Relaxed structures: amorphous Sb19Ge14Se47Te20

A learned potential made each cell by melting and quenching, and DFT then relaxed it at 0 K.

A cell of the glass, with its volume free (Ge14Sb18Se46Te20), relaxed in r2SCAN+rVV10:
98
Lattice="14.6637 0 0 0 14.6637 0 0 0 14.6637" pbc="T T T"
Sb 3.435 7.951 0.013
Se 14.596 4.152 0.1
Te 8.552 7.609 0.151
Ge 8.959 3.077 0.438
Se 12.179 1.141 0.6
Se 1.668 1.335 0.567
Se 10.691 4.758 0.626
Ge 9.624 9.969 0.558
Ge 0.601 13.838 0.647
Ge 12.593 3.402 1.084
Sb 14.533 9.563 1.205
Se 13.153 7.317 1.285
Te 2.755 12.437 1.256
Se 6.571 8.362 1.534
Se 5.565 0.654 1.583
Ge 3.281 0.232 1.914
Se 2.124 8.624 2.178
Sb 6.092 3.168 2.346
Se 9.819 13.667 2.349
Se 13.997 13.314 2.605
Se 8.621 2.368 2.669
Te 3.004 4.396 2.674
Se 9.746 9.801 2.936
Sb 12.039 0.328 3.094
Se 5.695 11.836 3.142
Te 13.418 3.603 3.528
Se 13.516 10.073 3.537
Ge 13.102 7.727 3.608
Sb 4.433 6.655 3.805
Se 6.928 5.814 3.877
Ge 10.165 11.933 3.861
Se 2.504 0.538 4.204
Sb 7.111 13.873 4.419
Te 10.808 6.957 4.608
Ge 3.145 2.756 4.733
Te 1.997 11.377 4.891
Sb 11.063 4.125 5.017
Te 0.413 6.697 4.99
Ge 4.537 11.636 5.168
Se 5.481 2.471 5.333
Se 11.962 12.568 5.292
Se 8.398 11.804 5.537
Ge 6.215 4.696 5.875
Se 9.083 0.757 6.103
Se 5.261 13.651 6.331
Se 4.303 6.037 6.359
Se 1.938 3.501 6.623
Se 5.244 9.818 6.595
Sb 0.213 1.528 6.727
Sb 1.863 9.364 6.861
Se 13.891 9.71 6.962
Sb 13.176 6.592 7.119
Se 12.526 3.99 7.15
Sb 10.141 12.98 7.215
Se 1.929 14.347 7.527
Te 8.043 4.353 7.64
Se 10.708 10.275 7.738
Sb 7.373 1.519 8.012
Se 7.739 8.056 8.623
Sb 5.12 11.555 8.6
Se 0.483 6.544 8.876
Ge 14.229 10.83 9.012
Se 1.935 10.88 9.101
Se 7.694 12.132 9.073
Se 14.123 1.932 9.203
Ge 8.924 10.023 9.194
Te 12.969 13.071 9.217
Te 5.306 5.535 9.631
Se 11.425 6.95 9.775
Sb 0.764 14.386 9.812
Te 4.805 2.426 9.908
Se 9.014 1.194 10.008
Te 4.447 14.324 10.262
Ge 13.643 7.503 10.426
Se 5.194 9.824 10.658
Sb 7.232 7.073 11.009
Se 13.527 9.796 11.006
Te 1.555 3.249 11.158
Se 8.759 4.911 11.156
Te 3.508 6.721 11.432
Se 9.358 9.869 11.525
Se 12.042 3.562 11.725
Sb 7.368 1.96 11.92
Sb 8.797 12.365 12.035
Sb 10.961 5.888 12.154
Ge 14.177 4.3 12.414
Te 3.735 11.081 12.376
Te 6.055 14.031 12.541
Se 14.157 6.71 12.59
Se 1.952 9.354 12.949
Te 14.159 13.194 12.989
Te 3.063 4.578 13.075
Se 9.334 1.282 13.597
Te 11.62 12.734 13.876
Se 11.794 10.172 14.237
Te 6.783 4.319 14.428
Se 8.203 11.779 14.541
Se 5.329 9.71 14.574

A cell of the glass, with its volume free (Ge14Sb20Se48Te20), relaxed in r2SCAN+rVV10:
102
Lattice="14.8862 0 0 0 14.8862 0 0 0 14.8862" pbc="T T T"
Se 11.67 12.013 0.082
Sb 11.642 4.353 0.155
Se 0.511 13.117 0.325
Te 10.554 7.121 0.351
Se 12.655 0.837 0.774
Ge 7.795 12.927 0.994
Sb 0.489 4.982 1.097
Sb 5.598 0.845 1.232
Se 4.143 7.256 1.414
Se 5.502 13.14 1.514
Ge 2.095 8.424 1.665
Se 8.626 10.88 1.771
Se 9.219 14.643 1.799
Se 8.957 3.589 1.897
Se 3.152 1.218 2.028
Se 0.27 2.509 2.114
Se 2.32 10.727 2.186
Sb 5.613 9.128 2.534
Se 12.435 5.075 2.684
Se 7.877 7.893 2.925
Sb 13.363 8.245 2.899
Se 13.568 10.853 3.456
Se 0.909 7.571 3.604
Ge 13.575 3.253 3.7
Se 5.782 4.994 3.803
Ge 7.635 3.573 3.876
Se 12.196 1.45 4.386
Te 0.814 13.528 4.378
Sb 1.042 10.68 4.516
Se 7.106 1.426 4.644
Se 6.731 12.068 4.743
Se 9.458 4.728 4.945
Te 4.538 8.318 5.11
Sb 10.841 10.274 5.124
Sb 7.125 6.849 5.161
Sb 4.326 11.233 5.178
Te 11.928 7.62 5.252
Se 14.748 4.242 5.527
Te 3.248 14.195 5.518
Se 3.531 3.617 5.569
Sb 1.467 2.126 5.762
Se 9.559 13.2 6.092
Sb 5.536 2.043 6.728
Se 8.896 9.329 6.684
Sb 12.416 1.927 6.967
Se 0.777 7.281 7.004
Sb 7.671 11.657 7.128
Ge 9.146 4.049 7.215
Se 9.896 1.86 7.644
Se 4.176 11.048 7.702
Se 6.822 4.128 7.762
Sb 11.833 10.284 7.817
Se 12.933 14.391 7.765
Se 14.409 10.782 7.856
Ge 11.061 12.905 7.943
Sb 2.18 5.302 8.083
Te 2.918 13.375 8.123
Te 7.151 14.767 8.215
Sb 12.671 5.567 8.346
Se 10.048 5.902 8.428
Se 4.344 6.683 8.535
Te 1.427 1.455 8.646
Ge 0.117 8.661 8.785
Te 3.784 2.495 9.708
Se 13.171 7.601 9.938
Te 9.545 13.184 10.1
Se 1.879 9.339 10.247
Te 12.823 3.513 10.341
Te 5.618 0.443 10.406
Ge 3.081 7.298 10.46
Se 1.573 5.495 10.656
Se 5.429 10.906 10.694
Te 8.226 8.176 11.012
Sb 8.614 2.602 11.216
Te 10.825 10.958 11.204
Te 6.487 4.438 11.522
Se 2.378 13.378 11.615
Te 10.695 4.536 11.844
Ge 6.023 9.053 12.028
Se 13.163 14.264 12.066
Se 4.398 7.33 12.408
Se 14.451 10.633 12.461
Sb 4.647 12.456 12.678
Ge 12.538 12.087 12.765
Te 8.092 6.166 13.041
Te 12.12 8.104 13.213
Se 0.817 1.669 13.29
Ge 1.393 12.046 13.285
Se 8.103 12.83 13.498
Se 4.684 1.024 13.662
Se 8.357 1.726 13.668
Se 13.854 4.762 13.872
Se 3.174 10.631 13.853
Ge 14.265 0.005 14.117
Sb 8.95 10.386 14.061
Se 6.382 9.664 14.294
Te 2.864 4.505 14.445
Se 0.98 7.884 14.532
Sb 10.644 14.469 14.496
Ge 2.756 1.95 14.664
Ge 13.91 9.436 14.774
Te 7.264 3.749 14.855

A cell of the glass, with its volume free (Ge14Sb18Se46Te20), relaxed in r2SCAN+rVV10:
98
Lattice="14.4731 0 0 0 14.4731 0 0 0 14.4731" pbc="T T T"
Te 2.618 2.844 0.253
Sb 0.477 11.191 0.78
Te 1.843 13.689 1.031
Te 13.28 5.068 1.142
Se 6.57 9.418 1.208
Sb 13.016 14.416 1.235
Sb 9.242 6.446 1.326
Sb 2.294 5.867 1.419
Te 10.448 1.163 1.457
Te 5.565 2.646 1.529
Se 10.02 8.94 1.996
Se 12.67 11.908 1.97
Se 3.075 8.217 2.454
Te 8.053 13.133 2.474
Te 8.039 3.381 2.625
Sb 4.658 14.052 2.939
Ge 6.547 11.004 2.998
Te 11.363 5.446 3.243
Se 13.89 8.753 3.195
Se 3.419 4.69 3.521
Ge 11.63 8.077 3.481
Se 4.29 11.492 3.529
Ge 1.185 14.015 3.545
Se 13.661 0.775 3.612
Ge 4.175 6.896 4.05
Se 6.546 6.756 4.176
Se 2.957 0.784 4.49
Se 6.788 14.328 4.481
Se 10.841 2.325 4.646
Se 1.277 11.96 4.764
Sb 9.68 10.749 4.906
Sb 13.486 10.724 4.94
Sb 6.645 4.255 4.994
Se 7.22 10.016 5.071
Sb 10.239 14.429 5.614
Se 10.922 8.58 5.68
Se -0.001 3.325 5.854
Sb 0.976 7.194 5.982
Se 8.957 4.824 6.095
Se 3.528 7.755 6.152
Sb 12.147 2.692 6.936
Se 0.22 9.464 6.921
Se 12.31 0.08 7.128
Sb 3.648 11.204 7.138
Te 8.216 0.906 7.432
Se 9.836 11.662 7.36
Se 4.51 13.731 7.496
Se 3.494 3.135 7.586
Se 12.188 6.104 7.614
Se 5.685 5.516 7.725
Sb 7.272 12.524 7.721
Se 0.866 0.242 7.847
Ge 1.222 2.594 7.771
Ge 8.029 5.801 8.06
Se 1.501 6.45 8.424
Se 8.679 8.044 8.408
Se 5.559 10.123 8.596
Ge 13.946 5.503 9.093
Se 1.949 11.606 9.137
Ge 2.707 13.876 9.05
Se 12.078 9.572 9.383
Se 14.188 3.159 9.546
Ge 4.757 4.194 9.594
Se 9.143 4.5 9.743
Sb 10.856 7.208 9.651
Sb 9.304 0.547 10.158
Se 5.97 2.199 10.209
Te 11.494 13.206 10.324
Te 7.463 12.939 10.532
Se 3.28 8.322 10.819
Se 2.772 4.407 10.989
Sb 4.398 10.699 11.027
Se 5.846 6.018 11.13
Se 3.121 0.222 11.248
Sb 10.298 10.739 11.171
Se 13.465 6.19 11.299
Sb 14.084 8.78 11.309
Ge 8.008 5.417 11.664
Te 0.669 0.216 11.992
Se 6.655 9.657 11.967
Te 11.758 2.576 12.259
Ge 6.024 2.759 12.534
Se 8.941 7.333 12.693
Te 14.081 12.086 12.655
Ge 3.991 4.206 12.995
Ge 2.967 8.284 13.146
Se 8.142 3.64 13.223
Te 12.119 9.642 13.171
Te 10.512 0.182 13.253
Te 13.991 2.733 13.845
Te 11.145 6.072 13.776
Se 0.783 7.796 13.83
Se 3.368 10.496 13.873
Ge 6.876 10.99 13.901
Se 5.16 12.716 13.943
Te 6.541 0.616 14.113
Se 4.366 6.344 14.21
Te 9.301 11.836 14.177

A cell of the glass, with its volume free (Ge14Sb20Se48Te20), relaxed in r2SCAN+rVV10:
102
Lattice="14.9277 0 0 0 14.9277 0 0 0 14.9277" pbc="T T T"
Se 10.225 7.426 0.127
Se 7.644 11.763 0.222
Sb 1.207 4.492 0.277
Sb 7.823 6.396 0.35
Te 12.84 10.952 0.834
Te 4.196 14.03 0.803
Ge 6.511 9.793 0.879
Se 8.276 0.044 0.977
Ge 6.981 2.008 1.326
Se 1.972 2.395 1.612
Se 4.338 10.301 1.636
Te 13.473 0.167 1.758
Te 11.105 1.813 1.936
Te 12.516 4.165 1.972
Te 2.334 6.505 1.965
Sb 0.304 11.857 2.126
Te 8.613 3.768 2.175
Te 4.822 5.37 2.212
Te 12.874 8.191 2.25
Sb 6.789 13.215 2.198
Sb 9.936 9.919 2.732
Se 7.472 8.837 2.801
Ge 3.796 3.104 2.983
Se 5.501 1.409 3.119
Se 1.268 9.816 3.597
Te 9.527 12.682 3.683
Se 2.975 14.024 4.181
Ge 13.965 9.305 4.272
Te 14.316 1.525 4.54
Se 8.29 6.163 4.589
Te 12.878 3.918 4.714
Sb 11.282 6.843 4.976
Se 13.162 11.408 5.052
Se 3.12 3.582 5.236
Se 10.326 9.25 5.189
Sb 7.086 3.9 5.258
Sb 0.661 5.729 5.317
Se 6.025 11.787 5.514
Se 9.126 2.399 5.869
Sb 0.674 12.092 5.923
Ge 4.434 13.542 5.963
Se 13.752 7.687 6.06
Sb 12.474 0.071 6.158
Te 8.32 12.648 6.174
Sb 2.529 1.198 6.325
Se 2.657 7.107 6.527
Se 5.119 0.73 6.807
Ge 8.148 6.617 6.936
Se 7.272 8.836 7.024
Sb 3.252 10.166 7.358
Se 14.587 14.087 7.382
Se 0.189 4.637 7.637
Se 6.534 5.051 7.589
Te 10.609 6.16 7.647
Se 0.67 10.221 7.794
Se 3.157 12.787 7.841
Te 12.171 2.118 8.019
Ge 9.542 2.244 8.22
Ge 1.681 6.3 8.513
Se 10.724 9.925 8.855
Ge 8.313 9.651 8.974
Se 8.54 0.343 9.203
Te 2.242 1.969 9.278
Se 4.165 9.28 9.57
Se 7.42 11.726 9.586
Se 0.256 7.81 9.77
Sb 13.566 12.079 9.774
Se 9.278 3.902 9.856
Se 3.405 5.538 9.926
Sb 4.489 0.341 10.155
Sb 14.769 0.598 10.2
Se 5.552 2.686 10.203
Se 11.857 14.031 10.475
Se 7.661 8.191 10.715
Se 0.755 13.178 10.871
Se 11.15 6.969 11.066
Ge 11.144 9.37 11.134
Sb 7.846 1.904 11.213
Sb 2.315 9.85 11.303
Te 14.563 6.021 11.514
Sb 12.148 2.773 11.818
Ge 2.213 5.951 11.945
Te 13.468 10.227 11.898
Sb 7.328 10.434 11.957
Se 6.715 14.248 12.162
Se 3.131 0.543 12.405
Se 4.209 11.419 12.504
Te 14.627 1.809 12.778
Se 9.888 10.503 12.765
Sb 10.768 13.769 12.816
Se 8.256 5.093 13.018
Se 2.902 7.976 12.97
Se 10.394 1.379 13.149
Ge 10.406 6.071 13.133
Se 3.067 4.312 13.424
Ge 5.137 0.303 13.577
Se 12.186 4.579 13.715
Se 6.4 8.307 13.997
Se 5.779 2.526 14.29
Te 13.298 13.511 14.26
Se 1.245 11.17 14.74
Ge 3.55 11.66 14.734

A cell of the glass, with its volume free (Ge14Sb18Se46Te20), relaxed in r2SCAN+rVV10:
98
Lattice="14.7036 0 0 0 14.7036 0 0 0 14.7036" pbc="T T T"
Sb 9.528 1.147 0.129
Te 6.123 13.866 0.118
Ge 4.302 1.036 0.19
Te 6.152 8.537 0.175
Se 9.797 13.197 0.158
Te 3.398 7.799 0.65
Se 13.608 14.026 0.856
Se 0.39 6.782 1.151
Se 4.004 12.059 1.673
Se 0.507 10.656 1.83
Se 2.714 1.353 1.948
Ge 13.064 9.397 1.921
Sb 1.457 4.48 2.023
Sb 8.121 6.264 2.074
Se 10.128 8.041 2.069
Te 5.225 4.484 2.21
Se 7.57 10.723 2.25
Ge 12.44 13.459 2.837
Te 11.254 11.191 2.88
Sb 2.196 13.51 2.918
Se 14.133 3.162 2.96
Se 3.506 8.199 3.174
Sb 5.964 12.647 3.295
Te 6.643 2.412 3.407
Se 10.819 0.435 3.472
Se 9.689 4.599 3.474
Ge 1.51 9.459 3.588
Sb 11.45 6.457 3.654
Se 6.696 7.327 4.305
Ge 7.167 9.567 4.286
Sb 3.998 2.081 4.489
Se 1.73 5.511 4.598
Se 14.037 13.87 4.566
Sb 9.589 13.304 4.861
Se 3.769 14.177 4.922
Se 0.136 8.095 5.012
Ge 0.195 3.805 5.145
Se 2.157 11.225 5.141
Se 5.49 10.942 5.218
Se 7.392 14.566 5.592
Se 13.289 9.857 5.66
Ge 14.602 11.818 5.679
Te 9.422 9.846 5.888
Se 1.171 1.895 6.156
Te 10.417 7.315 6.262
Se 12.947 4.575 6.359
Se 9.49 2.75 6.514
Sb 12.048 2.048 6.647
Te 6.153 5.074 6.574
Se 4.17 8.208 6.992
Te 5.477 2.404 7.058
Se 10.591 13.797 7.246
Ge 8.744 0.628 7.404
Se 14.477 12.995 7.736
Se 2.574 4.887 8.048
Se 4.307 14.254 8.028
Se 6.743 11.477 8.292
Sb 2.951 2.109 8.432
Sb 3.343 10.257 8.406
Sb 4.738 6.35 8.679
Se 0.98 9.216 8.8
Sb 8.89 10.127 8.806
Sb 10.724 4.541 8.958
Se 11.886 2.21 9.239
Se 7.978 7.691 9.193
Ge 0.032 11.305 9.357
Se 8.022 0.454 9.67
Sb 0.459 5.056 9.664
Ge 5.603 0.186 9.847
Te 0.449 2.326 10.539
Se 12.718 10.799 10.486
Ge 6.003 11.229 10.537
Se 4.845 2.357 10.59
Se 12.289 5.951 10.614
Se 4.352 9.534 10.702
Te 1.595 12.684 10.836
Se 8.981 4.314 10.944
Ge 7.815 8.123 11.534
Se 5.188 13.213 11.517
Te 1.854 6.31 11.799
Se 7.888 10.518 11.843
Se 12.1 14.003 11.968
Ge 10.506 5.632 12.167
Sb 14.1 9.553 12.28
Sb 2.538 2.918 12.381
Te 5.875 6.819 12.678
Se 9.782 7.8 12.819
Te 7.44 0.784 12.996
Te 11.632 1.639 12.987
Se 1.219 11.311 12.962
Se 2.791 0.443 13.145
Sb 14.312 5.837 13.549
Ge 12.005 13.008 14.103
Te 0.197 3.166 14.231
Se 11.13 4.634 14.229
Te 12.096 10.327 14.178
Te 5.398 3.417 14.322
Te 8.551 4.218 14.438

A cell of the glass, with its volume free (Ge14Sb20Se48Te20), relaxed in r2SCAN+rVV10:
102
Lattice="14.9403 0 0 0 14.9403 0 0 0 14.9403" pbc="T T T"
Se 11.985 5.822 0.044
Se 12.022 9.354 0.055
Ge 10.364 11.063 0.196
Te 14.34 2.731 0.305
Se 5.819 4.563 0.452
Se 2.257 5.947 0.6
Se 5.019 8.619 0.593
Sb 9.649 4.898 0.767
Sb 1.927 12.941 0.768
Sb 1.383 8.439 1.012
Sb 13.753 0.161 1.175
Ge 4.47 6.394 1.183
Te 8.328 9.906 1.248
Se 10.59 13.151 1.342
Sb 5.936 14.723 1.482
Te 14.689 11.413 1.847
Se 10.71 2.964 2.208
Te 5.129 12.082 2.293
Sb 13.083 4.05 2.437
Se 14.286 7.542 2.376
Se 3.728 2.373 2.573
Ge 5.478 3.976 2.747
Te 9.195 6.674 2.933
Se 4.895 6.124 3.554
Se 7.357 2.945 3.77
Te 8.752 11.593 3.808
Se 2.725 9.277 3.879
Te 11.185 0.349 4.018
Ge 1.049 10.908 4.061
Te 8.585 14.317 4.315
Se 13.953 2.333 4.386
Ge 8.563 4.84 4.622
Se 1.835 5.059 4.642
Te 11.56 10.865 4.69
Ge 4.354 12.638 4.722
Sb 0.437 7.451 4.768
Sb 3.217 1.488 4.967
Se 2.007 12.903 5.034
Se 5.215 14.779 5.354
Ge 14.79 4.223 5.545
Se 13.22 5.959 5.56
Te 12.387 13.383 5.627
Te 14.215 10.205 5.881
Se 10.308 3.917 5.994
Se 4.296 3.36 6.353
Se 7.413 5.949 6.447
Te 5.473 10.976 6.439
Se 10.851 7.741 7.078
Te 14.867 0.273 7.421
Sb 6.625 2.683 7.371
Ge 9.614 5.726 7.426
Sb 3.142 9.681 7.384
Te 8.484 13.192 7.467
Sb 10.386 0.352 7.647
Se 0.457 3.79 7.944
Sb 2.584 5.647 8
Se 0.733 7.467 8.219
Se 12.279 2.91 8.503
Se 4.608 7.776 8.525
Sb 0.298 12.61 8.635
Se 5.806 0.62 8.826
Sb 13.727 5.698 8.852
Sb 10.283 9.572 8.915
Se 12.701 12.137 9.093
Se 5.979 4.26 9.346
Se 8.914 1.462 9.563
Se 9.649 5.326 9.794
Sb 3.074 14.656 9.765
Sb 14.031 1.235 9.906
Te 3.132 11.07 9.898
Te 8.073 8.23 9.962
Ge 10.496 3.107 10.063
Te 11.753 14.263 10.052
Sb 6.563 10.59 10.179
Te 8.684 12.471 10.191
Ge 5.273 2.287 10.443
Se 0.81 10.136 10.47
Se 2.713 5.236 10.625
Te 12.29 8.57 10.749
Se 0.715 13.885 10.903
Se 2.966 1.97 11.02
Sb 3.579 7.613 11.059
Se 4.828 13.486 11.391
Te 14.35 5.151 11.603
Se 5.669 6.532 12.189
Se 11.044 2.847 12.338
Se 6.631 2.056 12.355
Sb 11.633 5.449 12.401
Se 5.99 10.51 12.727
Ge 12.099 10.22 12.777
Se 10.071 11.471 12.811
Ge 0.605 10.545 12.884
Se 13.676 11.992 13.013
Ge 5.682 0.002 13.075
Se 0.214 8.31 13.535
Ge 6.399 8.326 13.576
Se 2.643 11.368 13.751
Se 0.477 14.474 14.217
Se 8.621 7.989 14.257
Se 7.365 13.889 14.369
Se 4.031 0.415 14.719
Se 11.567 14.666 14.753
